Relaxed structures: Zr4NiPtGe2Si2

In Zr4NiPtGe2Si2, every Pt atom was replaced by Co, Pd or Ir. Each began in the structure of Zr4NiPtGe2Si2, and the atoms and the lattice relaxed within its symmetry.

Zr4CoNiGe2Si2 (Cm), relaxed in PBEsol:
{"group": "Cm", "cell": {"a": 9.912, "b": 3.867, "c": 9.498, "beta": 118.4}, "sites": [["Co", "2a", 0.2252, 0.5, 0.3753], ["Ge", "2a", 0.02, 0.5, 0.8766], ["Ge", "2a", 0.4831, 0, 0.124], ["Ni", "2a", 0.2753, 0, 0.6279], ["Si", "2a", 0.1409, 0.5, 0.5669], ["Si", "2a", 0.3556, 0, 0.43], ["Zr", "2a", 0.0015, 0, 0.6707], ["Zr", "2a", 0.19, 0, 0.1067], ["Zr", "2a", 0.3113, 0.5, 0.8952], ["Zr", "2a", 0.4971, 0.5, 0.3267]]}

Zr4CoNiGe2Si2 (Cm), relaxed in HSE06:
{"group": "Cm", "cell": {"a": 9.965, "b": 3.878, "c": 9.541, "beta": 118.58}, "sites": [["Co", "2a", 0.2283, 0.5, 0.3795], ["Ge", "2a", 0.0168, 0.5, 0.8754], ["Ge", "2a", 0.486, 0, 0.1254], ["Ni", "2a", 0.2733, 0, 0.6236], ["Si", "2a", 0.1407, 0.5, 0.5673], ["Si", "2a", 0.3555, 0, 0.4285], ["Zr", "2a", 0.0004, 0, 0.6704], ["Zr", "2a", 0.1913, 0, 0.1058], ["Zr", "2a", 0.3102, 0.5, 0.8976], ["Zr", "2a", 0.4975, 0.5, 0.3265]]}

Zr4NiPdGe2Si2 (Cm), relaxed in PBEsol:
{"group": "Cm", "cell": {"a": 10.103, "b": 3.896, "c": 9.556, "beta": 118.12}, "sites": [["Ge", "2a", 0.0183, 0.5, 0.8783], ["Ge", "2a", 0.4695, 0, 0.1142], ["Ni", "2a", 0.2778, 0, 0.6293], ["Pd", "2a", 0.2222, 0.5, 0.3662], ["Si", "2a", 0.143, 0.5, 0.5732], ["Si", "2a", 0.3724, 0, 0.4397], ["Zr", "2a", 0.007, 0, 0.6764], ["Zr", "2a", 0.1884, 0, 0.105], ["Zr", "2a", 0.3074, 0.5, 0.8935], ["Zr", "2a", 0.4941, 0.5, 0.3242]]}

Zr4NiPdGe2Si2 (Cm), relaxed in HSE06:
{"group": "Cm", "cell": {"a": 10.16, "b": 3.919, "c": 9.597, "beta": 118.3}, "sites": [["Ge", "2a", 0.0276, 0.5, 0.8848], ["Ge", "2a", 0.4845, 0, 0.1228], ["Ni", "2a", 0.224, 0.5, 0.3737], ["Pd", "2a", 0.2763, 0, 0.6312], ["Si", "2a", 0.1271, 0.5, 0.5614], ["Si", "2a", 0.3577, 0, 0.426], ["Zr", "2a", 0.0051, 0, 0.6759], ["Zr", "2a", 0.1934, 0, 0.1041], ["Zr", "2a", 0.3106, 0.5, 0.8967], ["Zr", "2a", 0.4937, 0.5, 0.3233]]}

Zr4NiIrGe2Si2 (Cm), relaxed in PBEsol:
{"group": "Cm", "cell": {"a": 10.106, "b": 3.907, "c": 9.53, "beta": 118.41}, "sites": [["Ge", "2a", 0.0282, 0.5, 0.8836], ["Ge", "2a", 0.4816, 0, 0.1241], ["Ir", "2a", 0.2746, 0, 0.6268], ["Ni", "2a", 0.2242, 0.5, 0.3751], ["Si", "2a", 0.1307, 0.5, 0.5645], ["Si", "2a", 0.3587, 0, 0.4278], ["Zr", "2a", 0.0055, 0, 0.6766], ["Zr", "2a", 0.19, 0, 0.1048], ["Zr", "2a", 0.312, 0.5, 0.891], ["Zr", "2a", 0.4944, 0.5, 0.3258]]}

Zr4NiIrGe2Si2 (Cm), relaxed in HSE06:
{"group": "Cm", "cell": {"a": 10.149, "b": 3.924, "c": 9.574, "beta": 118.55}, "sites": [["Ge", "2a", 0.0252, 0.5, 0.8824], ["Ge", "2a", 0.4839, 0, 0.1251], ["Ir", "2a", 0.2729, 0, 0.6246], ["Ni", "2a", 0.2257, 0.5, 0.3774], ["Si", "2a", 0.1318, 0.5, 0.566], ["Si", "2a", 0.3592, 0, 0.4281], ["Zr", "2a", 0.005, 0, 0.6767], ["Zr", "2a", 0.1909, 0, 0.1026], ["Zr", "2a", 0.3102, 0.5, 0.8914], ["Zr", "2a", 0.4953, 0.5, 0.3258]]}
